Relaxed structures from a DFT study of the aqueous equilibrium [Bi(H2PO4)(H2O)7]²⁺ ⇌ [Bi(H2PO4)(OH)(H2O)4]⁺ + 2 H2O + H⁺; ligand, in any protonation state: phosphate

They can include metastable forms and fragments. Learned potentials proposed many of the starting structures.

A dissolved species (1 Bi, 14 H, 10 O and 1 P atoms, charge +2, singlet), relaxed in B3LYP-D4 in a continuum of water:
26
pbc="F F F"
Bi -0.318 0.805 -0.196
O 0.14 -2.809 -0.296
P 1.087 -2.146 0.648
O 0.605 -0.762 1.124
O 1.31 -3.092 1.896
O 2.543 -1.944 0.047
O 0.891 2.55 1.163
O -0.063 -0.686 -2.259
O -2.017 -0.974 -0.025
O 2.217 0.584 -1.003
O -2.461 1.777 -1.283
O -1.582 1.223 1.836
H 1.946 -2.776 2.562
H 2.626 -1.063 -0.402
H 1.792 2.744 0.856
H 0.981 2.313 2.102
H -0.883 -0.661 -2.78
H -0.009 -1.602 -1.909
H -2.659 -0.934 -0.755
H -1.527 -1.822 -0.143
H 2.29 0.65 -1.97
H 2.824 1.255 -0.648
H -3.157 1.961 -0.63
H -2.296 2.626 -1.725
H -1.915 2.135 1.9
H -2.365 0.647 1.891

A dissolved species (1 Bi, 12 H, 9 O and 1 P atoms, charge +2, singlet), relaxed in B3LYP-D4 in a continuum of water:
23
pbc="F F F"
Bi -0.173 0.325 -1.09
O 0.882 -0.839 0.488
P 1.243 -0.532 1.951
O 0.859 -1.778 2.852
O 2.815 -0.638 2.125
O 0.664 0.762 2.427
O 1.245 2.157 -0.098
O -1.576 -1.606 -0.902
O -2.436 0.996 -2.117
O -1.483 0.956 0.807
O 1.4 -1.152 -2.375
H -0.097 -1.902 2.988
H 3.326 0.001 1.598
H 1.144 2.114 0.875
H 0.945 3.044 -0.359
H -1.989 -1.871 -1.743
H -1.096 -2.389 -0.577
H -3.168 0.995 -1.476
H -2.424 1.894 -2.488
H -0.852 1.029 1.575
H -1.89 1.832 0.692
H 1.058 -1.421 -3.245
H 1.604 -1.98 -1.906

A dissolved species (1 Bi, 14 H, 10 O and 1 P atoms, charge +2, singlet), relaxed in B3LYP-D4 in a continuum of water:
26
pbc="F F F"
Bi -0.086 0.535 -0.825
O 0.953 -0.307 0.987
P 0.417 -1.297 2.021
O 1.593 -1.686 3.014
O -0.619 -0.414 2.862
O -0.175 -2.548 1.476
O -1.029 1.95 1.109
O -0.883 0.282 -3.299
O -0.27 -1.878 -1.167
O 1.971 -0.184 -1.966
O 1.659 2.358 -0.467
O -2.414 -0.159 -0.156
H -0.313 -2.313 -0.274
H -3.017 0.594 -0.039
H -1.327 1.084 -3.62
H 2.075 2.26 0.407
H 2.774 0.208 -1.582
H -0.39 2.638 1.36
H -1.071 1.351 1.881
H -1.151 -0.898 3.517
H 2.095 -1.148 -1.913
H 1.247 3.239 -0.453
H -2.848 -0.75 -0.794
H 2.031 -0.939 3.46
H -1.087 -2.125 -1.634
H -0.134 0.149 -3.905

A dissolved species (1 Bi, 14 H, 10 O and 1 P atoms, charge +2, singlet), relaxed in B3LYP-D4 in a continuum of water:
26
pbc="F F F"
Bi -0.372 0.889 -0.236
O 0.112 -2.72 -0.356
P 1.088 -2.129 0.607
O 1.006 -0.601 0.726
O 0.992 -2.74 2.073
O 2.549 -2.557 0.173
O 0.896 2.599 1.148
O -0.045 -0.634 -2.184
O -2.078 -0.934 -0.101
O 1.537 1.672 -1.634
O -1.964 1.78 -2.109
O -1.487 0.983 2.05
H 0.209 -2.464 2.582
H 3.274 -2.193 0.711
H 0.88 2.383 2.095
H 1.834 2.718 0.926
H -0.81 -0.612 -2.784
H -0.01 -1.55 -1.818
H -1.581 -1.782 -0.144
H -2.528 -0.932 0.76
H 2.379 1.769 -1.156
H 1.705 1.008 -2.326
H -2.394 2.615 -1.861
H -2.694 1.161 -2.28
H -1.042 0.401 2.691
H -1.455 1.87 2.447

A dissolved species (1 Bi, 12 H, 9 O and 1 P atoms, charge +2, singlet), relaxed in B3LYP-D4 in a continuum of water:
23
pbc="F F F"
Bi -0.704 -0.353 1.091
O 0.854 0.261 -0.285
P 0.782 0.773 -1.746
O 0.45 -0.481 -2.66
O 2.238 1.185 -2.191
O -0.147 1.917 -1.942
O -1.678 -1.318 -1.072
O -2.038 1.385 -0.084
O -0.08 1.777 2.195
O 0.211 -2.614 0.56
O 1.213 -0.705 2.59
H -1.854 -2.271 -0.999
H 0.927 -2.561 -0.097
H 0.136 2.465 1.542
H 1.953 -1.189 2.184
H -1.463 1.758 -0.805
H -0.34 -0.968 -2.321
H -2.231 2.126 0.516
H 1.581 0.143 2.893
H 0.598 -3.068 1.328
H 2.923 0.497 -2.102
H -0.807 2.145 2.728
H -2.523 -0.905 -1.324

A dissolved species (1 Bi, 16 H, 11 O and 1 P atoms, charge +2, singlet), relaxed in B3LYP-D4 in a continuum of water:
29
pbc="F F F"
Bi -0.558 0.377 0.023
O 0.542 -1.66 -0.267
P 2.022 -1.874 0.058
O 2.865 -1.3 -1.167
O 2.376 -3.42 0.064
O 2.442 -1.289 1.37
O -1.749 1.972 1.652
O -1.488 -0.557 -2.129
O 1.595 1.458 0.93
O -1.498 2.396 -1.278
O -0.109 -0.6 2.327
O -2.634 -0.811 0.646
O 1.212 0.795 -1.878
H -0.111 0.077 3.024
H 1.386 1.95 1.742
H 0.798 0.724 -2.755
H -2.581 -1.183 1.543
H -1.279 -1.503 -2.201
H -1.651 2.194 -2.216
H -1.367 2.866 1.643
H -2.814 -1.566 0.059
H -2.458 -0.502 -2.174
H 2.171 -3.897 -0.759
H -1.726 1.695 2.583
H 2.424 -0.504 -1.559
H 0.826 -0.908 2.264
H 1.591 1.689 -1.837
H -2.36 2.686 -0.935
H 2.137 0.695 1.227

A dissolved species (1 Bi, 16 H, 11 O and 1 P atoms, charge +2, singlet), relaxed in B3LYP-D4 in a continuum of water:
29
pbc="F F F"
Bi -0.59 0.348 0.096
O 0.503 -1.687 -0.213
P 1.992 -1.899 0.072
O 2.798 -1.317 -1.173
O 2.349 -3.443 0.061
O 2.446 -1.319 1.374
O -1.528 1.969 1.874
O -1.597 -0.69 -1.989
O 1.594 1.389 0.969
O -1.987 2.207 -1.103
O -0.137 -0.658 2.368
O -2.693 -0.735 0.749
O 1.128 0.807 -1.848
H -0.177 -0.001 3.082
H 1.41 1.88 1.788
H 0.708 0.746 -2.722
H -2.61 -1.215 1.592
H -1.034 -1.425 -2.286
H -1.44 2.691 -1.744
H -1.921 2.734 1.42
H -2.979 -1.396 0.094
H -1.624 -0.067 -2.735
H 2.127 -3.918 -0.76
H -0.841 2.341 2.452
H 2.347 -0.521 -1.553
H 0.803 -0.947 2.322
H 1.523 1.694 -1.805
H -2.703 1.818 -1.633
H 2.133 0.616 1.25

A dissolved species (1 Bi, 16 H, 11 O and 1 P atoms, charge +2, singlet), relaxed in B3LYP-D4 in a continuum of water:
29
pbc="F F F"
Bi -0.512 0.453 -0.065
O 0.797 -1.456 -0.497
P 1.793 -2.192 0.389
O 3.059 -2.595 -0.494
O 1.234 -3.62 0.805
O 2.161 -1.465 1.646
O -1.021 2.437 1.499
O -1.047 -0.424 -2.366
O 1.827 1.131 0.688
O -2.714 1.58 -0.786
O -0.322 -0.412 2.32
O -2.343 -1.213 0.334
O 0.32 2.329 -1.555
H -0.325 0.319 2.96
H 1.805 1.868 1.321
H 1.291 2.383 -1.538
H -2.668 -1.591 -0.5
H -0.355 -1.062 -2.613
H -2.568 2.497 -1.073
H -1.162 3.265 1.012
H -2.024 -1.969 0.856
H -1.053 0.242 -3.073
H 0.927 -4.178 0.069
H -0.295 2.625 2.117
H 3.478 -1.854 -0.966
H 0.58 -0.808 2.369
H 0.083 2.225 -2.492
H -3.105 1.134 -1.555
H 2.161 0.351 1.189

A dissolved species with 12 outer waters (1 Bi, 40 H, 23 O and 1 P atoms, charge +2, singlet), relaxed in B3LYP-D4 in a continuum of water:
65
pbc="F F F"
Bi -0.989 -0.008 0.131
O 0.293 -1.905 -0.164
P 1.502 -2.561 0.486
O 2.581 -2.883 -0.615
O 1.078 -4.016 0.951
O 2.068 -1.748 1.629
O -2.008 1.74 1.769
O -1.167 -0.865 -2.228
O 1.39 0.797 0.879
O -3.13 0.889 -0.975
O -0.493 -0.92 2.559
O -2.73 -1.629 0.641
O -0.203 2.038 -1.312
H -0.527 -0.182 3.212
H 1.368 1.529 1.547
H 0.764 1.95 -1.449
H -3.181 -1.879 -0.207
H -0.382 -1.419 -2.465
H -3.773 1.166 -0.274
H -1.655 2.603 1.435
H -2.353 -2.448 1.037
H -1.173 -0.123 -2.884
H 0.191 -3.996 1.413
H -1.615 1.632 2.668
H 3.235 -2.109 -0.826
H 0.453 -1.174 2.507
H -0.582 1.962 -2.219
H -3.558 0.134 -1.422
H 1.791 0.002 1.3
O -4.653 1.578 1.179
H -5.079 2.449 1.159
H -3.77 1.728 1.593
O -0.546 1.371 4.034
H -0.758 1.619 4.946
H 0.142 2 3.71
O -0.69 3.845 0.678
H -1.023 4.722 0.438
H -0.52 3.36 -0.165
O 4.208 -0.973 -1.091
H 4.523 -0.821 -0.166
H 3.697 -0.164 -1.315
O 2.614 1.368 -1.407
H 2.268 1.183 -0.492
H 3.189 2.145 -1.328
O 4.679 -0.897 1.608
H 3.748 -1.209 1.716
H 4.708 -0.029 2.039
O -0.793 1.266 -3.846
H 0.149 1.007 -4.038
H -1.195 1.55 -4.68
O 1.752 0.373 -3.901
H 1.587 -0.571 -3.685
H 2.077 0.753 -3.057
O -3.684 -1.8 -1.867
H -4.114 -2.488 -2.397
H -2.777 -1.677 -2.23
O 1.084 -2.231 -3.097
H 1.003 -2.951 -3.74
H 1.614 -2.591 -2.36
O 1.112 2.926 2.53
H 1.864 3.5 2.741
H 0.532 3.438 1.917
O -1.318 -3.531 2.105
H -1.098 -2.704 2.588
H -1.729 -4.124 2.754

A dissolved species with 12 outer waters (1 Bi, 38 H, 22 O and 1 P atoms, charge +2, singlet), relaxed in B3LYP-D4 in a continuum of water:
62
pbc="F F F"
Bi -0.37 0.598 -0.06
O 0.063 0.046 2.043
P 0.097 -1.163 2.98
O 1.334 -0.987 3.935
O -1.123 -1.052 3.979
O 0.11 -2.481 2.253
O -1.009 2.765 1.311
O -1.438 0.375 -2.433
O -1.041 -1.675 -0.084
O 1.544 -0.614 -1.062
O 1.738 2.006 0.63
O -2.822 0.504 0.466
H -0.635 -2.16 0.676
H -3.177 1.415 0.322
H -1.665 1.305 -2.698
H 2.052 1.651 1.492
H 2.371 -0.065 -1.073
H -0.186 3.274 1.382
H -1.248 2.496 2.24
H -2.032 -1.087 3.514
H 1.772 -1.421 -0.524
H 2.487 1.817 0.025
H -3.243 -0.051 -0.249
H 2.004 -0.3 3.6
H -0.887 -2.206 -0.921
H -0.763 0.008 -3.053
O -3.224 3.141 -0.18
H -3.889 3.785 0.107
H -2.434 3.278 0.395
O -3.705 -0.905 -1.645
H -2.93 -0.52 -2.122
H -4.486 -0.526 -2.076
O 0.542 -1.032 -3.595
H 1.131 -0.997 -4.385
H 1.101 -0.89 -2.798
O -0.702 -3.078 -2.306
H -1.567 -3.287 -2.688
H -0.288 -2.431 -2.929
O 4.302 -0.914 1.206
H 5.122 -1.361 1.463
H 3.64 -1.627 1.025
O 3.8 0.844 -0.818
H 4.203 0.24 -0.149
H 4.452 0.964 -1.525
O 2.253 -2.629 0.575
H 1.506 -2.689 1.224
H 2.401 -3.527 0.241
O 2.974 0.74 2.887
H 3.554 1.241 3.48
H 3.569 0.171 2.332
O -2.297 2.909 -2.779
H -2.641 3.083 -1.87
H -1.627 3.593 -2.932
O -3.392 -0.939 2.755
H -3.217 -0.398 1.947
H -3.725 -1.788 2.426
O 2.089 -0.968 -5.873
H 2.498 -0.106 -6.052
H 2.833 -1.59 -5.855
O -1.669 2.013 3.824
H -1.505 1.064 3.965
H -2.607 2.137 4.036

A dissolved species (1 Bi, 11 H, 9 O and 1 P atoms, charge +1, singlet), relaxed in B3LYP-D4 in a continuum of water:
22
pbc="F F F"
Bi 0.378 -0.336 -0.297
O 0.024 1.183 1.342
P -1.285 1.835 0.77
O -1.35 1.178 -0.641
O -1.368 3.316 0.845
O -2.512 1.239 1.629
O 0.988 -1.767 1.814
O -0.831 -1.342 -2.403
O -1.705 -1.389 0.741
O 2.824 0.154 0.287
O 1.306 1.345 -1.883
H 1.095 -1.197 2.593
H 2.993 0.028 1.235
H -1.528 -0.742 -2.715
H -1.454 -2.13 1.32
H 0.6 1.732 -2.427
H -2.524 0.261 1.575
H 1.846 -2.212 1.71
H -2.302 -1.765 0.072
H 1.95 0.974 -2.51
H -0.227 -1.436 -3.158
H 3.083 1.072 0.099

A dissolved species (1 Bi, 9 H, 8 O and 1 P atoms, charge +1, singlet), relaxed in B3LYP-D4 in a continuum of water:
19
pbc="F F F"
Bi -0.674 -1.152 -0.272
O -0.236 2.629 -0.591
P 0.905 1.745 -0.991
O 1.936 1.476 0.178
O 1.861 2.423 -2.061
O 0.44 0.374 -1.52
O -1.988 0.803 0.297
O 1.354 -2.443 -0.92
O 0.633 -0.5 1.298
O -1.9 -2.137 1.736
H 1.572 0.734 0.762
H 1.4 2.953 -2.734
H -2.846 0.822 -0.16
H -1.481 1.61 -0.013
H 2.164 -1.922 -0.777
H 1.474 -3.252 -0.392
H 0.135 -0.269 2.1
H -2.83 -2.351 1.552
H -1.92 -1.543 2.506

A dissolved species (1 Bi, 13 H, 10 O and 1 P atoms, charge +1, singlet), relaxed in B3LYP-D4 in a continuum of water:
25
pbc="F F F"
Bi -0.061 -1.056 0.26
O 0.956 2.566 0.422
P 0.94 2.193 -1.034
O 1.23 0.767 -1.391
O 1.922 3.219 -1.772
O -0.528 2.467 -1.662
O 1.241 -3.025 1.149
O 1.901 0.064 1.665
O -1.814 -0.102 -1.261
O -1.596 -2.033 1.403
O -0.408 -2.847 -1.485
O -0.924 0.931 1.505
H -2.266 -1.398 1.705
H -2.682 -0.058 -0.827
H -0.346 1.691 1.23
H -1.301 -2.802 -1.866
H 1.809 1.007 1.411
H 0.731 -3.512 1.819
H -0.92 3.324 -1.423
H 1.749 0.043 2.624
H -0.334 -3.739 -1.104
H 2.043 3.051 -2.723
H 2.053 -2.74 1.602
H -1.823 1.161 1.217
H -1.571 0.827 -1.464

A dissolved species (1 Bi, 7 H, 7 O and 1 P atoms, charge +1, singlet), relaxed in B3LYP-D4 in a continuum of water:
16
pbc="F F F"
Bi 0.862 0.906 -0.46
O -0.873 -0.2 0.337
P -1.365 -0.884 -1
O -0.471 -0.159 -2.041
O -2.834 -0.907 -1.191
O -0.745 -2.378 -0.986
O -0.778 2.698 -0.43
O 1.893 -1.32 -0.386
O 1.16 1.139 1.961
H 1.204 -2.01 -0.495
H 0.756 0.413 2.468
H -1.532 2.512 0.158
H 2.095 1.165 2.232
H -1.273 -3.028 -0.491
H -0.421 3.558 -0.145
H 2.322 -1.505 0.468

A dissolved species (1 Bi, 9 H, 8 O and 1 P atoms, charge +1, singlet), relaxed in B3LYP-D4 in a continuum of water:
19
pbc="F F F"
Bi 0.462 0.692 0.18
O -0.625 -1.084 1.113
P -1.693 -1.285 -0.013
O -3.113 -1.359 0.415
O -1.312 -0.113 -0.982
O -1.364 -2.668 -0.764
O 1.749 -0.919 -1.109
O -1.307 2.141 1.187
O 2.126 -0.251 1.933
O 0.597 1.86 -2.086
H -0.448 -2.73 -1.088
H 1.783 -1.795 -0.685
H 1.378 -1.07 -1.996
H -2.139 1.663 1.345
H -1.05 2.507 2.052
H 1.668 -0.735 2.641
H 2.636 0.441 2.386
H -0.274 1.932 -2.511
H 0.928 2.771 -2.018

A dissolved species (1 Bi, 11 H, 9 O and 1 P atoms, charge +1, singlet), relaxed in B3LYP-D4 in a continuum of water:
22
pbc="F F F"
Bi 0.651 -0.715 -0.801
O -0.465 1.151 -0.062
P -0.957 1.545 1.323
O -2.405 0.859 1.41
O -0.089 1.179 2.478
O -1.201 3.115 1.372
O 1.285 -0.912 1.537
O -1.688 -1.776 0.392
O 2.343 0.572 -0.975
O 2.566 -2.413 -0.964
O 0.012 0.231 -3.062
H 0.139 1.194 -3.108
H 0.947 -1.741 1.918
H 2.486 -2.99 -1.743
H -2.269 -2.145 -0.292
H 2.085 1.49 -0.79
H -2.848 0.94 2.273
H -2.171 -1.003 0.741
H 3.423 -1.965 -1.066
H -1.752 3.474 0.654
H 0.834 -0.174 2.039
H -0.927 0.087 -3.273

A dissolved species (1 Bi, 9 H, 8 O and 1 P atoms, charge +1, singlet), relaxed in B3LYP-D4 in a continuum of water:
19
pbc="F F F"
Bi 0.751 0.079 0.401
O -0.885 -1.397 -0.218
P -1.851 -0.346 -0.857
O -1.158 0.988 -0.442
O -1.578 -0.375 -2.456
O -3.295 -0.509 -0.558
O 1.249 0.067 -2.053
O 1.116 2.599 0.586
O 1.302 -2.046 1.773
O -0.524 0.379 2.439
H 2.027 2.86 0.37
H 2.226 -2.327 1.665
H 1.888 -0.624 -2.298
H -1.011 1.222 2.449
H 0.769 -2.801 1.473
H -2.037 -1.09 -2.928
H 0.427 -0.146 -2.543
H 0.029 0.38 3.24
H 0.555 3.087 -0.041

A dissolved species (1 Bi, 15 H, 11 O and 1 P atoms, charge +1, singlet), relaxed in B3LYP-D4 in a continuum of water:
28
pbc="F F F"
Bi -0.284 0.429 0.257
O -0.464 -1.025 -1.452
P 0.699 -1.998 -1.838
O 1.787 -1.232 -2.56
O 0.045 -3.093 -2.828
O 1.138 -2.778 -0.61
O -1.473 1.985 -1.324
O -0.767 0.783 2.861
O 0.812 2.703 1.092
O 1.901 -0.642 0.974
O 1.422 1.184 -1.444
O -0.721 -1.918 1.247
O -2.778 0.033 0.441
H 2.664 -0.155 0.622
H -0.118 -2.468 0.685
H -1.199 0.007 3.253
H 0.2 3.201 1.659
H -0.849 2.618 -1.719
H 2.231 1.525 -1.03
H -2.918 -0.743 1.01
H -0.189 -2.736 -3.702
H -2.153 2.528 -0.89
H 1.69 0.355 -1.938
H 1.892 -1.508 0.491
H -3.25 0.762 0.877
H -0.38 -2.001 2.152
H 1.006 3.298 0.35
H 0.058 0.886 3.363

A dissolved species (1 Bi, 11 H, 9 O and 1 P atoms, charge +1, singlet), relaxed in B3LYP-D4 in a continuum of water:
22
pbc="F F F"
Bi -0.947 -0.171 -0.555
O 0.951 -1.435 -1.015
P 2.303 -1.463 -0.306
O 2.704 0.021 0.086
O 3.434 -2.136 -0.988
O 1.933 -2.193 1.095
O 0.408 1.194 0.395
O -2.167 1.983 -1.362
O 0.097 0.749 -2.614
O -0.715 -1.528 1.538
O -2.595 0.594 1.255
H -1.319 -2.289 1.542
H 0.133 1.367 1.311
H -2.289 0.333 2.14
H 1.062 0.634 -2.591
H -3.124 1.934 -1.2
H 1.882 0.58 0.293
H -0.056 1.702 -2.736
H -1.867 2.761 -0.862
H -2.694 1.56 1.29
H 2.671 -2.291 1.721
H 0.195 -1.905 1.564

A dissolved species (1 Bi, 13 H, 10 O and 1 P atoms, charge +1, singlet), relaxed in B3LYP-D4 in a continuum of water:
25
pbc="F F F"
Bi 0.68 0.37 0.338
O -1.503 0.255 0.119
P -2.229 -0.91 -0.653
O -3.787 -0.757 -0.28
O -1.793 -2.24 -0.074
O -2.02 -0.721 -2.139
O 0.319 2.75 -0.18
O 0.325 0.541 -2.078
O 0.02 1.575 2.48
O 3.056 0.786 -0.818
O 0.869 -1.987 -0.585
O -0.208 -1.336 2.142
H -4.222 -0.001 -0.708
H 0.752 3.354 0.449
H 0.657 2.994 -1.059
H -0.544 0.071 -2.271
H 1.008 0.065 -2.579
H -0.148 0.892 3.152
H 0.724 2.135 2.849
H 3.266 0.11 -1.482
H 3.78 0.732 -0.172
H 1.44 -2.512 0.001
H -0.05 -2.343 -0.452
H 0.463 -1.986 2.404
H -0.854 -1.838 1.593

A dissolved species (1 Bi, 11 H, 9 O and 1 P atoms, charge +1, singlet), relaxed in B3LYP-D4 in a continuum of water:
22
pbc="F F F"
Bi 1.056 0.689 0.138
O -0.36 -0.921 -0.02
P -1.932 -0.706 0.009
O -2.305 0.276 -1.077
O -2.351 -0.362 1.417
O -2.53 -2.128 -0.438
O 0.197 0.74 -2.237
O 2.391 -0.86 -1.276
O 2.237 -0.838 1.699
O -0.121 0.864 2.326
O -0.843 2.388 -0.004
H -2.463 -2.818 0.243
H -0.773 0.593 -2.105
H 0.276 1.616 -2.648
H 3.351 -0.794 -1.138
H 2.244 -0.664 -2.218
H 3.077 -1.169 1.336
H 1.708 -1.632 1.891
H 0.322 0.335 3.01
H -1.006 0.422 2.169
H -1.581 1.891 -0.433
H -0.594 3.076 -0.644

A dissolved species with 12 outer waters (1 Bi, 35 H, 21 O and 1 P atoms, charge +1, singlet), relaxed in B3LYP-D4 in a continuum of water:
58
pbc="F F F"
Bi -0.726 0.623 0.034
O 1.14 -0.792 -0.344
P 2.356 -1.039 0.54
O 2.82 0.336 1.181
O 3.534 -1.672 -0.137
O 1.804 -1.939 1.73
O 0.58 1.616 1.397
O -2.066 2.609 -0.818
O 0.698 1.754 -1.649
O -0.892 -1.199 1.854
O -2.492 1.454 1.708
H -1.548 -1.82 1.443
H 0.172 2.45 1.72
H -2.384 1.02 2.592
H 1.016 1.127 -2.358
H -2.422 2.255 -1.663
H 2.039 0.95 1.372
H 0.217 2.454 -2.118
H -1.553 3.429 -0.987
H -2.2 2.384 1.835
H 2.484 -2.25 2.421
H -0.025 -1.658 1.898
O 1.448 0.045 -3.559
H 1.756 0.44 -4.388
H 2.129 -0.639 -3.31
O -1.186 -0.88 -3.304
H -1.049 -1.581 -2.62
H -0.284 -0.526 -3.464
O -3.109 0.869 -2.613
H -2.393 0.237 -2.9
H -3.711 0.951 -3.368
O -0.622 -2.755 -1.357
H 0.085 -2.216 -0.946
H -1.38 -2.695 -0.735
O -0.538 4.876 -0.643
H 0.402 4.827 -0.881
H -0.83 5.754 -0.935
O 5.476 -2.758 1.443
H 4.82 -2.392 0.797
H 5.707 -3.636 1.102
O 3.295 -1.797 -2.855
H 3.399 -1.788 -1.87
H 2.993 -2.693 -3.067
O -2.788 -2.407 0.387
H -3.329 -1.603 0.164
H -3.414 -3.101 0.641
O -1.96 0.081 4.001
H -1.527 -0.541 3.37
H -2.698 -0.416 4.385
O 3.616 -2.712 3.423
H 3.443 -3.594 3.786
H 4.374 -2.828 2.792
O -4.124 -0.1 -0.181
H -3.809 0.541 0.484
H -3.812 0.254 -1.046
O -1.051 3.849 1.911
H -0.89 4.347 1.078
H -0.99 4.497 2.628

A dissolved species with 12 outer waters (1 Bi, 39 H, 23 O and 1 P atoms, charge +1, singlet), relaxed in B3LYP-D4 in a continuum of water:
64
pbc="F F F"
Bi -0.498 0.279 -0.825
O 1.622 -0.699 -1.119
P 2.789 -0.818 -0.153
O 2.723 0.364 0.901
O 4.151 -0.831 -0.789
O 2.497 -2.162 0.653
O 0.507 1.508 0.746
O -1.82 2.313 -1.647
O 0.961 1.9 -2.181
O -0.343 -1.629 0.873
O -2.432 0.464 0.89
H -1.054 -2.3 0.656
H 0.017 1.479 1.599
H -2.063 0.823 1.734
H 1.927 1.674 -2.219
H -2.73 2.309 -1.264
H 1.804 0.881 0.901
H 0.892 2.771 -1.728
H -1.363 3.094 -1.272
H -3.081 1.126 0.552
H 3.158 -2.403 1.374
H 0.516 -2.085 0.765
O -2.643 -1.312 -1.806
H -2.286 -1.19 -2.704
H -3.567 -0.982 -1.782
O -0.588 -0.663 -3.492
H -0.422 0.136 -4.052
H 0.158 -1.258 -3.661
O 6.17 -1.555 0.912
H 6.77 -2.164 0.456
H 5.503 -1.286 0.231
O -1.042 1.263 3.059
H -1.216 1.869 3.794
H -0.632 0.439 3.44
O 0.174 3.882 -0.455
H 0.354 3.132 0.172
H 0.568 4.679 -0.072
O 4.299 -2.673 2.513
H 5.096 -2.355 2.011
H 4.465 -3.602 2.736
O 3.636 1.374 -2.506
H 3.964 0.626 -1.958
H 4.186 2.13 -2.253
O 0.098 -1.094 3.626
H 1.073 -0.937 3.65
H -0.087 -1.363 2.7
O -4.27 -1.55 1.269
H -3.59 -0.833 1.279
H -4.714 -1.511 2.129
O -2.349 -3.23 0.131
H -3.076 -2.868 0.681
H -2.444 -2.712 -0.702
O -5.192 -0.487 -1.096
H -6.047 -0.774 -1.452
H -5.08 -0.947 -0.229
O -4.252 1.977 -0.475
H -4.764 1.177 -0.756
H -4.893 2.622 -0.141
O 2.814 -0.518 3.593
H 3.345 -1.328 3.45
H 2.816 -0.103 2.705
O -0.027 1.711 -4.724
H 0.334 1.951 -3.837
H -0.816 2.264 -4.834
